Relaxed structures from a DFT study of an O vacancy near the interface of SiO2 on the polar faces of 4H-SiC

They can include metastable forms and reference structures, such as a clean host or a free molecule. Learned potentials proposed many of the starting structures, and made any amorphous part.

A periodic cell (C91H8O62Si120, charge +1, net moment 1 μB), relaxed in r2SCAN:
281
Lattice="11.0972 0 0 -0.4268 11.089 0 -0.8096 0.6209 25.9901" pbc="T T T"
C 4.08 4.598 0.52
C 6.211 6.866 0.584
C 3.209 7.612 0.604
C 10.897 0.235 0.748
C 7.994 1.092 0.73
C 4.967 1.63 0.673
C 1.925 2.416 0.736
C 8.346 9.094 0.659
C 5.346 9.829 0.745
C 2.351 10.565 0.734
C 10.01 3.17 0.758
C 7.064 3.915 0.781
C 0.225 8.346 0.795
C 1.068 5.388 0.907
C 9.23 6.142 0.865
Si 2.813 5.862 1.21
Si 3.657 2.897 1.265
Si 0.637 3.651 1.312
Si 5.762 5.137 1.274
Si 7.877 7.354 1.306
Si 4.92 8.086 1.27
Si 1.945 8.829 1.337
Si 7.042 10.388 1.28
Si 1.517 0.706 1.378
Si 6.62 2.207 1.369
Si 8.761 4.392 1.412
Si 10.074 9.592 1.358
Si 4.063 11.044 1.365
Si 9.665 1.465 1.477
Si -0.171 6.638 1.454
C 1.51 0.702 3.249
C 6.626 2.185 3.241
C 3.652 2.916 3.173
C 0.65 3.651 3.224
C 5.762 5.147 3.175
C 2.811 5.873 3.156
C 7.9 7.371 3.191
C 4.921 8.092 3.172
C 1.946 8.829 3.222
C 10.037 9.578 3.228
C 7.07 10.348 3.173
C 4.069 11.051 3.235
C 9.633 1.446 3.308
C 8.761 4.407 3.268
C -0.18 6.627 3.306
Si 5.339 3.421 3.846
Si 2.371 4.154 3.822
Si 7.465 5.64 3.847
Si 4.494 6.374 3.83
Si 6.618 8.603 3.822
Si 6.198 0.463 3.862
Si 3.221 1.2 3.865
Si 0.246 1.939 3.904
Si 8.328 2.679 3.896
Si 10.482 4.888 3.887
Si 1.539 7.101 3.865
Si 9.613 7.851 3.872
Si 3.647 9.322 3.856
Si 0.662 10.059 3.873
Si 8.764 10.804 3.883
C 6.197 0.445 5.747
C 5.34 3.412 5.741
C 2.367 4.149 5.73
C 7.467 5.633 5.735
C 4.487 6.373 5.728
C 6.615 8.597 5.719
C 3.638 9.324 5.749
C 3.214 1.195 5.759
C 0.229 1.928 5.779
C 8.322 2.664 5.767
C 10.471 4.878 5.763
C 1.524 7.101 5.752
C 9.605 7.844 5.754
C 0.65 10.056 5.763
C 8.751 10.79 5.76
Si 1.506 0.696 6.402
Si 9.605 1.428 6.384
Si 6.611 2.167 6.38
Si 3.638 2.918 6.39
Si 0.664 3.656 6.383
Si 8.753 4.394 6.372
Si 5.758 5.141 6.367
Si 2.791 5.869 6.385
Si -0.192 6.609 6.369
Si 7.888 7.361 6.361
Si 4.913 8.093 6.375
Si 1.936 8.823 6.391
Si 10.035 9.563 6.394
Si 7.042 10.306 6.391
Si 4.064 11.047 6.393
C 8.748 4.382 8.246
C 5.747 5.134 8.246
C -0.196 6.607 8.243
C 7.88 7.357 8.235
C 1.496 0.693 8.288
C 9.596 1.415 8.254
C 6.6 2.149 8.259
C 3.632 2.908 8.285
C 0.662 3.651 8.258
C 2.78 5.863 8.28
C 4.907 8.087 8.266
C 1.927 8.82 8.278
C 10.029 9.56 8.276
C 7.034 10.303 8.281
C 4.054 11.041 8.285
Si 7.01 3.88 8.845
Si 9.179 6.137 8.832
Si 7.892 0.939 8.919
Si 4.9 1.672 8.944
Si 1.927 2.423 8.929
Si 10.055 3.13 8.855
Si 4.052 4.629 8.925
Si 1.069 5.369 8.914
Si 6.182 6.853 8.896
Si 3.207 7.587 8.921
Si 0.214 8.324 8.903
Si 8.314 9.069 8.907
Si 5.328 9.805 8.928
Si 2.348 10.545 8.919
Si -0.647 11.289 8.912
C 10.058 3.11 10.715
C 6.993 3.863 10.695
C 9.171 6.134 10.68
C 7.887 0.937 10.83
C 1.917 2.424 10.833
C 4.048 4.624 10.832
C 1.061 5.359 10.822
C 6.176 6.844 10.792
C 3.203 7.582 10.826
C 0.202 8.312 10.793
C 8.304 9.061 10.801
C 5.319 9.798 10.832
C 2.335 10.54 10.805
C -0.659 11.29 10.802
C 4.889 1.664 10.872
Si 8.74 4.369 11.116
Si 1.48 0.69 11.418
Si 5.78 5.106 11.405
Si -0.249 6.576 11.405
Si 7.891 7.313 11.399
Si 1.905 8.813 11.425
Si 10.02 9.558 11.406
Si 9.594 1.439 11.463
Si 6.614 2.176 11.463
Si 3.609 2.913 11.51
Si 0.611 3.636 11.462
Si 2.772 5.857 11.465
Si 4.91 8.072 11.475
Si 7.029 10.293 11.453
Si 4.027 11.011 11.486
C 8.74 4.347 12.84
C 1.475 0.685 13.275
C 5.817 5.087 13.289
C -0.282 6.542 13.306
C 7.904 7.279 13.295
C 1.879 8.803 13.299
C 10.015 9.566 13.276
C 7.021 10.286 13.345
C 9.582 1.457 13.444
C 6.62 2.18 13.4
C 0.564 3.632 13.413
C 2.783 5.864 13.372
C 4.92 8.058 13.419
C 4.013 10.985 13.406
C 3.582 2.926 13.474
Si 7.639 5.446 13.817
Si 8.357 2.886 13.899
Si 10.198 4.801 13.865
Si 4.551 6.301 13.943
Si 1.421 7.081 13.907
Si 9.599 7.822 13.861
Si 0.617 10.05 13.891
Si 6.159 0.429 13.975
Si 3.159 1.151 13.979
Si 0.221 1.881 14.003
Si 5.346 3.416 13.978
Si 6.662 8.53 13.977
Si 3.555 9.218 14.044
Si 8.729 10.78 13.954
Si 2.242 4.198 14.052
C 8.723 4.415 15.166
H 1.257 7.159 15.353
O 9.541 7.946 15.493
O 0.662 10.209 15.538
O 5.995 0.411 15.589
O 2.939 1.028 15.614
O 5.497 3.616 15.614
O 4.766 6.153 15.578
O 6.983 8.556 15.613
O 8.73 10.51 15.59
O 0.409 1.66 15.667
O 1.964 4.466 15.669
O 3.322 8.921 15.662
Si 1.507 0.542 16.229
Si 8.481 8.994 16.152
H 8.705 4.455 16.253
Si 5.148 4.896 16.542
H 10.332 1.698 17.105
Si 2.358 5.101 17.114
O 2.409 6.716 17.111
Si 3.043 8.213 17.111
Si 6.145 0.71 17.152
O 7.363 1.756 17.309
O 3.838 4.531 17.424
O 6.219 5.26 17.694
O 8.732 8.897 17.725
O 4.809 1.398 17.783
O 4.489 8.145 17.823
O 1.156 11.478 17.835
O 6.03 10.368 17.864
O 9.932 1.457 17.953
O 2.029 9.07 18.041
O 1.448 4.553 18.342
Si 8.521 2.075 18.383
O 8.63 3.689 18.566
Si 5.541 9.035 18.647
O 8.878 6.385 18.704
Si 8.351 7.906 18.94
Si 1.403 10.274 18.917
O 6.742 8.037 19.069
Si 4.476 2.179 19.169
O 2.913 2.571 19.311
Si 5.797 5.002 19.276
O 5.417 3.441 19.435
Si 8.605 5 19.513
Si 1.776 3.654 19.663
O 0.011 9.933 19.66
O 8.059 1.32 19.75
H 4.74 5.889 19.753
O 4.829 9.542 20.001
O 2.428 10.615 20.146
O 0.407 2.925 20.157
O 7.137 5.195 20.174
O 4.875 1.134 20.336
O 9.042 8.438 20.292
O 9.667 4.754 20.706
Si 3.963 10.723 20.651
Si 10.053 9.574 20.825
O 2.266 4.584 20.934
Si 8.57 1.008 21.239
Si -0.644 3.457 21.284
O 9.156 10.839 21.295
O 9.408 2.312 21.724
O 0.763 6.497 21.909
O -0.279 8.952 22.126
O 7.249 0.745 22.182
O 4.335 10.6 22.235
Si 1.453 5.071 22.255
O 0.259 3.993 22.534
Si -0.042 7.53 22.854
Si 5.558 11.279 23.027
O 9.546 6.91 23.162
O 2.324 5.244 23.618
O 6.882 7.255 24.013
O 6.189 10.06 24.009
O 5.373 1.231 24.092
Si 8.322 6.381 24.095
O 1.001 7.724 24.126
O 4.151 3.53 24.19
O 8.208 4.719 24.154
O 4.894 5.795 24.244
O 3.934 8.079 24.211
O 2.774 1.427 24.324
O 2.197 9.953 24.264
O 8.659 10.914 24.267
O 0.014 11.5 24.302
O 9.798 2.438 24.35
Si 3.564 4.961 24.622
Si 5.316 7.273 24.689
Si 2.385 8.415 24.722
Si 4.176 2.065 24.799
Si 10.145 0.943 24.89
Si 7.486 10.085 24.911
Si 1.51 11.266 24.875
Si 8.651 3.383 25.041
O 7.46 2.196 25.319
O 8.91 6.891 25.503
H 1.083 3.023 25.627
H 4.488 10.463 25.642
H 6.257 4.503 25.677
H -0.589 8.891 25.692

A periodic cell (C91H8O62Si120, charge +1, net moment 1 μB), relaxed in r2SCAN:
281
Lattice="11.0972 0 0 -0.4268 11.089 0 -0.8096 0.6209 25.9901" pbc="T T T"
C 4.062 4.639 0.509
C 4.926 1.634 0.637
C 3.165 7.631 0.636
C 10.839 0.124 0.74
C 7.94 1.033 0.749
C 1.886 2.384 0.721
C 9.992 3.071 0.714
C 6.147 6.867 0.696
C 8.265 9.035 0.694
C 2.309 10.562 0.737
C 7.022 3.89 0.771
C 9.171 6.065 0.83
C 0.174 8.305 0.787
C 5.292 9.818 0.775
C 1.025 5.347 0.859
Si 3.623 2.9 1.229
Si 2.776 5.867 1.198
Si 0.606 3.599 1.299
Si 5.732 5.133 1.303
Si 4.87 8.094 1.339
Si 1.888 8.828 1.343
Si 7.016 10.32 1.281
Si 1.454 0.667 1.362
Si 6.579 2.175 1.356
Si 8.72 4.311 1.39
Si -0.214 6.601 1.417
Si 7.835 7.338 1.351
Si 9.974 9.513 1.371
Si 4.023 11.046 1.356
Si 9.624 1.369 1.48
C 2.767 5.857 3.145
C 1.463 0.678 3.239
C 6.586 2.158 3.233
C 3.615 2.904 3.15
C 0.613 3.625 3.209
C 8.732 4.361 3.249
C 5.728 5.118 3.194
C 7.872 7.326 3.224
C 4.877 8.081 3.216
C 1.899 8.815 3.224
C 9.994 9.534 3.246
C 7.028 10.318 3.189
C 4.027 11.041 3.231
C 9.598 1.404 3.308
C -0.23 6.588 3.275
Si 5.303 3.394 3.844
Si 2.336 4.134 3.809
Si 4.457 6.352 3.838
Si 6.587 8.579 3.841
Si 6.162 0.435 3.862
Si 3.179 1.185 3.851
Si 0.208 1.909 3.898
Si 8.291 2.639 3.888
Si 10.445 4.854 3.875
Si 7.436 5.6 3.854
Si 1.495 7.082 3.851
Si 9.576 7.818 3.885
Si 3.602 9.315 3.866
Si 0.614 10.037 3.875
Si 8.722 10.762 3.892
C 6.165 0.423 5.749
C 3.18 1.179 5.75
C 5.308 3.388 5.739
C 2.337 4.131 5.72
C 7.441 5.602 5.74
C 4.455 6.351 5.733
C 1.489 7.082 5.741
C 6.588 8.572 5.734
C 0.198 1.909 5.774
C 8.293 2.639 5.762
C 10.441 4.856 5.753
C 9.581 7.816 5.763
C 3.604 9.31 5.756
C 0.618 10.039 5.765
C 8.721 10.766 5.768
Si 1.477 0.678 6.398
Si 9.577 1.405 6.383
Si 6.581 2.144 6.379
Si 3.607 2.899 6.384
Si 0.636 3.637 6.377
Si 8.727 4.368 6.371
Si 5.729 5.117 6.366
Si 2.759 5.85 6.381
Si -0.22 6.585 6.37
Si 7.863 7.334 6.366
Si 4.882 8.075 6.377
Si 1.903 8.806 6.39
Si 10.007 9.541 6.398
Si 7.013 10.286 6.396
Si 4.032 11.033 6.391
C 8.73 4.365 8.245
C 5.725 5.118 8.245
C -0.216 6.588 8.243
C 7.86 7.339 8.237
C 1.475 0.679 8.286
C 9.576 1.4 8.253
C 6.579 2.134 8.258
C 3.61 2.893 8.281
C 0.641 3.636 8.253
C 2.756 5.848 8.276
C 4.884 8.072 8.267
C 1.903 8.805 8.277
C 10.008 9.543 8.278
C 7.012 10.287 8.284
C 4.031 11.029 8.285
Si 6.991 3.865 8.842
Si 9.16 6.121 8.832
Si 7.872 0.925 8.918
Si 4.88 1.66 8.942
Si 1.906 2.409 8.926
Si 10.037 3.114 8.854
Si 4.031 4.615 8.921
Si 1.05 5.353 8.913
Si 6.162 6.838 8.895
Si 3.185 7.573 8.92
Si 0.194 8.308 8.904
Si 8.294 9.053 8.907
Si 5.306 9.792 8.926
Si 2.328 10.531 8.918
Si -0.667 11.274 8.911
C 10.048 3.101 10.714
C 6.983 3.854 10.692
C 9.159 6.125 10.679
C 7.876 0.928 10.828
C 1.904 2.415 10.832
C 4.035 4.615 10.827
C 1.049 5.348 10.822
C 6.164 6.835 10.79
C 3.19 7.573 10.825
C 0.19 8.301 10.793
C 8.293 9.051 10.8
C 5.307 9.79 10.829
C 2.323 10.53 10.805
C -0.671 11.28 10.802
C 4.877 1.657 10.869
Si 8.73 4.36 11.113
Si 1.469 0.681 11.418
Si 5.769 5.098 11.399
Si -0.26 6.567 11.406
Si 7.879 7.305 11.398
Si 1.893 8.805 11.426
Si 10.01 9.549 11.405
Si 7.018 10.285 11.448
Si 9.584 1.431 11.46
Si 6.603 2.169 11.458
Si 3.598 2.906 11.506
Si 0.601 3.627 11.464
Si 2.761 5.849 11.463
Si 4.899 8.065 11.472
Si 4.018 11.004 11.485
C 8.736 4.343 12.837
C 1.473 0.681 13.276
C 5.812 5.083 13.28
C -0.288 6.538 13.308
C 7.898 7.275 13.296
C 1.875 8.8 13.301
C 10.013 9.562 13.275
C 7.019 10.283 13.337
C 9.581 1.456 13.44
C 6.617 2.179 13.391
C 0.562 3.629 13.42
C 2.78 5.862 13.371
C 4.916 8.058 13.416
C 4.015 10.984 13.407
C 3.58 2.923 13.47
Si 7.633 5.442 13.812
Si 8.352 2.882 13.894
Si 10.193 4.797 13.865
Si 4.551 6.301 13.936
Si 1.417 7.076 13.908
Si 9.594 7.819 13.86
Si 0.615 10.047 13.896
Si 8.726 10.782 13.943
Si 6.165 0.429 13.97
Si 3.16 1.149 13.974
Si 0.222 1.877 14.004
Si 5.345 3.414 13.972
Si 6.659 8.53 13.977
Si 3.553 9.219 14.04
Si 2.245 4.197 14.053
C 8.716 4.411 15.162
H 1.256 7.151 15.355
O 9.538 7.951 15.493
O 0.668 10.211 15.544
O 6.049 0.426 15.587
O 2.954 1.028 15.609
O 5.509 3.621 15.607
O 4.789 6.163 15.569
O 6.987 8.568 15.613
O 8.732 10.525 15.578
O 0.424 1.659 15.668
O 1.996 4.473 15.674
O 3.325 8.943 15.66
Si 8.486 9.013 16.143
Si 1.526 0.543 16.232
H 8.696 4.452 16.248
Si 5.186 4.911 16.532
Si 6.217 0.737 17.146
H 10.395 1.726 17.095
Si 2.402 5.128 17.107
O 2.439 6.743 17.106
Si 3.078 8.238 17.114
O 7.44 1.778 17.314
O 3.883 4.566 17.429
O 6.277 5.273 17.668
O 8.758 8.955 17.715
O 4.882 1.442 17.756
O 4.54 8.168 17.791
O 1.207 11.494 17.838
O 6.082 10.397 17.871
O 10.011 1.511 17.959
O 2.089 9.095 18.073
O 1.506 4.58 18.345
Si 8.599 2.13 18.381
O 8.722 3.751 18.541
Si 5.578 9.056 18.634
O 8.949 6.463 18.702
Si 8.387 7.971 18.936
Si 1.475 10.313 18.94
O 6.778 8.054 19.053
Si 4.559 2.203 19.151
O 2.993 2.582 19.286
Si 5.875 5.032 19.258
O 5.486 3.475 19.429
Si 8.691 5.062 19.486
Si 1.886 3.684 19.651
H 4.826 5.927 19.738
O 0.072 9.985 19.677
O 8.148 1.415 19.769
O 4.853 9.542 19.984
O 0.522 2.987 20.191
O 7.221 5.226 20.15
O 2.499 10.662 20.17
O 4.971 1.153 20.304
O 9.047 8.55 20.288
O 9.778 4.859 20.671
Si 4.051 10.752 20.664
Si 10.081 9.666 20.819
O 2.434 4.613 20.902
Si 8.657 1.136 21.266
Si -0.528 3.576 21.279
O 9.244 10.956 21.322
O 9.513 2.449 21.715
O 1.054 6.664 21.765
O -0.268 8.985 22.108
O 7.345 0.908 22.213
Si 1.646 5.201 22.187
O 4.495 10.649 22.224
O 0.381 4.195 22.507
Si 0.227 7.617 22.756
Si 5.603 11.506 23.049
O 9.983 6.702 23.19
O 2.486 5.473 23.549
O 5.223 1.567 23.817
O 8.621 4.386 23.984
O 1.102 7.83 24.101
O 4.12 3.699 24.227
Si 9.122 5.873 24.186
O 2.636 1.56 24.345
O 9.712 2.035 24.287
O 5.07 5.994 24.301
O 3.91 8.177 24.268
O 6.692 8.215 24.292
O 2.306 10.07 24.297
O 8.692 10.375 24.324
O 6.128 10.62 24.288
O -0.018 11.275 24.307
Si 3.674 5.168 24.62
Si 4.08 2.196 24.742
Si 5.297 7.518 24.825
Si 2.414 8.537 24.783
Si 7.298 9.677 24.836
Si 1.484 11.313 24.884
Si 9.615 11.631 24.87
Si 8.713 3.064 25.033
O 7.384 2.105 25.322
O 8.572 6.736 25.361
H 1.031 2.984 25.613
H 6.224 4.489 25.667
H -0.646 8.889 25.681
H 4.455 10.447 25.672

A periodic cell (C91H8O62Si120, charge -1, net moment 1 μB), relaxed in r2SCAN:
281
Lattice="11.0972 0 0 -0.4268 11.089 0 -0.8096 0.6209 25.9901" pbc="T T T"
C 4.043 4.653 0.475
C 0.855 5.33 0.496
C 4.931 1.654 0.641
C 3.183 7.661 0.594
C 7.965 1.06 0.722
C 1.879 2.413 0.746
C 6.165 6.876 0.705
C 8.284 9.043 0.71
C 10.856 0.119 0.768
C 9.998 3.042 0.839
C 7.024 3.907 0.772
C 0.189 8.301 0.806
C 5.311 9.835 0.784
C 2.321 10.597 0.758
C 9.17 6.08 0.858
Si 2.679 5.871 1.047
Si 3.623 2.918 1.227
Si 6.595 2.189 1.342
Si 0.589 3.633 1.321
Si 5.723 5.145 1.291
Si 4.884 8.101 1.336
Si 1.902 8.844 1.33
Si 7.039 10.34 1.274
Si 1.456 0.691 1.384
Si 8.722 4.325 1.414
Si -0.226 6.59 1.43
Si 7.853 7.338 1.365
Si 9.988 9.511 1.389
Si 4.041 11.063 1.364
Si 9.628 1.361 1.514
C 2.727 5.854 3.06
C 6.591 2.16 3.229
C 3.614 2.909 3.152
C 0.615 3.642 3.219
C 5.718 5.12 3.186
C 7.871 7.328 3.241
C 4.875 8.082 3.212
C 1.906 8.819 3.219
C 7.034 10.319 3.194
C 4.034 11.049 3.24
C 1.465 0.684 3.257
C 9.595 1.391 3.342
C 8.723 4.36 3.278
C -0.221 6.582 3.282
C 9.999 9.53 3.264
Si 5.303 3.392 3.831
Si 2.332 4.142 3.794
Si 4.428 6.344 3.792
Si 1.495 7.079 3.83
Si 6.587 8.577 3.838
Si 6.17 0.436 3.857
Si 3.181 1.189 3.853
Si 0.207 1.918 3.897
Si 8.29 2.634 3.896
Si 10.441 4.854 3.882
Si 7.426 5.6 3.856
Si 9.58 7.809 3.886
Si 3.603 9.317 3.858
Si 0.619 10.036 3.875
Si 8.721 10.754 3.905
C 5.303 3.373 5.737
C 2.334 4.12 5.717
C 7.431 5.59 5.746
C 4.438 6.335 5.709
C 1.489 7.068 5.735
C 6.581 8.557 5.738
C 6.163 0.411 5.753
C 3.177 1.166 5.756
C 0.194 1.897 5.781
C 8.287 2.624 5.774
C 10.436 4.844 5.764
C 9.578 7.8 5.77
C 3.601 9.297 5.754
C 0.615 10.024 5.771
C 8.717 10.747 5.785
Si 1.475 0.667 6.396
Si 9.574 1.392 6.383
Si 6.576 2.134 6.377
Si 3.602 2.89 6.378
Si 0.635 3.626 6.373
Si 8.719 4.357 6.369
Si 5.717 5.107 6.353
Si 2.753 5.838 6.37
Si -0.22 6.574 6.365
Si 7.856 7.322 6.363
Si 4.875 8.059 6.363
Si 1.902 8.793 6.383
Si 10.005 9.526 6.398
Si 7.007 10.272 6.396
Si 4.029 11.021 6.386
C 5.719 5.116 8.242
C -0.216 6.585 8.247
C 7.858 7.335 8.242
C 1.473 0.674 8.292
C 9.573 1.395 8.26
C 6.575 2.13 8.263
C 3.607 2.891 8.284
C 0.64 3.632 8.257
C 8.726 4.361 8.251
C 2.754 5.844 8.277
C 4.88 8.066 8.265
C 1.902 8.799 8.278
C 10.007 9.539 8.286
C 7.009 10.282 8.291
C 4.029 11.024 8.287
Si 6.987 3.863 8.837
Si 9.159 6.117 8.829
Si 7.869 0.922 8.916
Si 4.877 1.656 8.938
Si 1.905 2.405 8.922
Si 10.034 3.112 8.852
Si 4.028 4.613 8.916
Si 1.048 5.351 8.909
Si 6.158 6.836 8.888
Si 3.183 7.569 8.915
Si 0.195 8.305 8.901
Si 8.292 9.05 8.905
Si 5.302 9.788 8.921
Si 2.327 10.527 8.913
Si -0.668 11.27 8.909
C 10.048 3.104 10.717
C 6.982 3.858 10.693
C 9.159 6.127 10.683
C 7.875 0.931 10.832
C 1.905 2.417 10.835
C 4.034 4.618 10.828
C 1.049 5.35 10.824
C 6.163 6.838 10.791
C 3.189 7.575 10.827
C 0.191 8.304 10.796
C 8.293 9.054 10.803
C 5.306 9.792 10.832
C 2.324 10.532 10.808
C -0.67 11.281 10.805
C 4.877 1.657 10.871
Si 8.729 4.362 11.112
Si 1.469 0.682 11.416
Si 5.767 5.099 11.396
Si -0.261 6.568 11.403
Si 7.879 7.306 11.395
Si 1.894 8.806 11.424
Si 10.01 9.549 11.403
Si 7.017 10.286 11.446
Si 9.585 1.433 11.457
Si 6.601 2.173 11.454
Si 3.599 2.907 11.502
Si 0.6 3.628 11.461
Si 2.761 5.851 11.458
Si 4.897 8.067 11.468
Si 4.018 11.005 11.482
C 8.733 4.339 12.84
C 1.473 0.677 13.278
C 5.81 5.081 13.281
C -0.289 6.535 13.308
C 7.896 7.273 13.296
C 1.874 8.797 13.303
C 10.012 9.56 13.277
C 7.017 10.28 13.34
C 9.58 1.454 13.444
C 6.615 2.178 13.392
C 0.561 3.626 13.42
C 2.778 5.859 13.37
C 4.914 8.055 13.418
C 4.016 10.982 13.412
C 3.577 2.92 13.472
Si 7.631 5.44 13.812
Si 8.351 2.878 13.898
Si 10.191 4.795 13.864
Si 4.549 6.299 13.932
Si 1.415 7.073 13.905
Si 9.592 7.816 13.856
Si 0.613 10.044 13.895
Si 8.725 10.779 13.942
Si 6.167 0.429 13.969
Si 3.158 1.147 13.974
Si 0.221 1.874 14.002
Si 5.343 3.412 13.967
Si 2.243 4.194 14.047
Si 6.658 8.527 13.974
Si 3.552 9.217 14.04
C 8.714 4.406 15.165
H 1.255 7.145 15.353
O 9.535 7.945 15.492
O 0.665 10.207 15.547
O 6.062 0.433 15.59
O 2.952 1.023 15.611
O 5.503 3.619 15.606
O 4.782 6.161 15.568
O 6.983 8.564 15.613
O 8.731 10.519 15.579
O 0.424 1.656 15.67
O 1.997 4.473 15.669
O 3.321 8.944 15.664
Si 8.484 9.006 16.142
Si 1.525 0.539 16.235
H 8.695 4.447 16.252
Si 5.182 4.91 16.528
H 10.386 1.735 17.079
Si 2.397 5.127 17.102
O 2.436 6.743 17.108
Si 3.075 8.239 17.117
Si 6.219 0.741 17.15
O 7.438 1.781 17.341
O 3.878 4.568 17.426
O 4.876 1.443 17.745
O 6.274 5.272 17.661
O 8.755 8.949 17.712
O 4.539 8.168 17.789
O 1.21 11.485 17.84
O 10.012 1.516 17.945
O 6.079 10.398 17.871
O 2.09 9.093 18.082
O 1.492 4.571 18.324
Si 8.609 2.136 18.399
O 8.728 3.757 18.547
Si 5.575 9.057 18.636
O 8.947 6.469 18.716
Si 8.387 7.978 18.946
O 6.774 8.054 19.047
Si 1.475 10.312 18.955
Si 4.545 2.204 19.14
O 2.977 2.574 19.262
Si 5.875 5.031 19.254
O 5.47 3.477 19.415
Si 8.698 5.065 19.505
Si 1.874 3.683 19.64
H 4.829 5.932 19.727
O 0.071 9.988 19.684
O 8.18 1.418 19.788
O 4.847 9.544 19.979
O 7.217 5.217 20.144
O 0.509 2.994 20.179
O 2.505 10.662 20.179
O 4.966 1.157 20.289
O 9.034 8.579 20.285
O 9.79 4.866 20.674
Si 4.062 10.758 20.676
Si 10.091 9.661 20.847
O 2.457 4.621 20.857
Si 8.677 1.145 21.298
Si -0.516 3.593 21.303
O 9.266 10.965 21.342
O 9.524 2.463 21.737
O 1.088 6.676 21.717
O -0.254 8.958 22.1
O 7.349 0.925 22.215
Si 1.675 5.221 22.152
O 4.532 10.66 22.22
O 0.448 4.186 22.478
Si 0.344 7.638 22.791
Si 5.628 11.507 23.083
O 2.524 5.466 23.508
O -0.77 6.751 23.548
O 5.209 1.535 23.855
O 1.398 7.994 23.941
O 4.199 3.724 24.214
O 9.805 2.018 24.325
O 9.269 4.5 24.276
O 5.06 6.045 24.286
O 6.769 8.22 24.305
O 4.076 8.331 24.274
O 2.481 10.237 24.348
O 8.738 10.371 24.334
O 6.185 10.622 24.296
O 0.027 11.223 24.335
O 2.598 1.674 24.368
Si 3.697 5.182 24.603
Si 4.083 2.232 24.757
Si 5.38 7.539 24.836
Si 2.58 8.681 24.767
Si 9.929 5.91 24.862
Si 7.353 9.668 24.852
Si 1.519 11.384 24.915
Si 9.659 11.615 24.902
Si 8.892 3.131 25.097
O 7.492 2.176 25.308
O 8.61 6.721 25.413
H 1.014 3.023 25.638
H 6.269 4.511 25.669
H -0.649 8.876 25.7
H 4.482 10.479 25.684
